Relaxed point defects in Zr3Ni2Lu3 (Amm2)

Each is one defect in a periodic cell, named by the atoms that it adds and removes. Nearby atoms may have rearranged, and its site needn't be the most stable one. Unless it was free, the lattice is the bulk crystal's, which may come from another functional.

One interstitial H atom (HLu12Ni8Zr12, net moment 4.3 μB), relaxed in r2SCAN with the lattice free:
33
Lattice="-0.1126 -5.0789 -5.6737 8.8661 -3.3826 -11.1627 -17.6196 -1.7063 28.0051" pbc="T T T"
Zr 7.263 -3.397 -9.665
Ni 4.536 -6.738 -8.362
Lu 2.712 -8.478 -7.364
Lu 2.669 -5.078 -7.308
Lu 4.375 -3.373 -4.768
Zr 1.395 -5.081 -4.079
Ni -0.15 -6.964 -3.08
Ni -0.165 -3.226 -3.112
Zr 0.015 -5.043 -0.881
Zr 0.024 -1.749 -0.813
Zr -1.711 -3.386 1.327
Zr -1.601 -6.782 1.506
Ni -4.276 -6.821 2.733
Lu -2.664 -5.079 3.995
Lu -2.619 -1.706 4.075
Lu -4.494 -6.789 6.386
Lu -4.528 -3.394 6.363
Zr -7.345 -5.097 6.884
Ni -4.227 -5.057 8.406
Lu -6.044 -6.786 9.456
Lu -6.075 -3.389 9.525
Zr -8.86 -8.422 10.28
Zr -8.854 -5.142 10.351
Zr -10.571 -6.781 12.49
Zr -7.364 -3.401 12.751
Ni -8.902 -1.531 13.72
Ni -8.926 -5.275 13.771
Lu -11.5 -8.458 15.143
Lu -11.486 -5.116 15.23
Lu -13.384 -6.799 17.549
Ni -13.023 -5.123 19.585
H -14.379 -3.41 22.626
Zr -16.099 -3.412 23.723
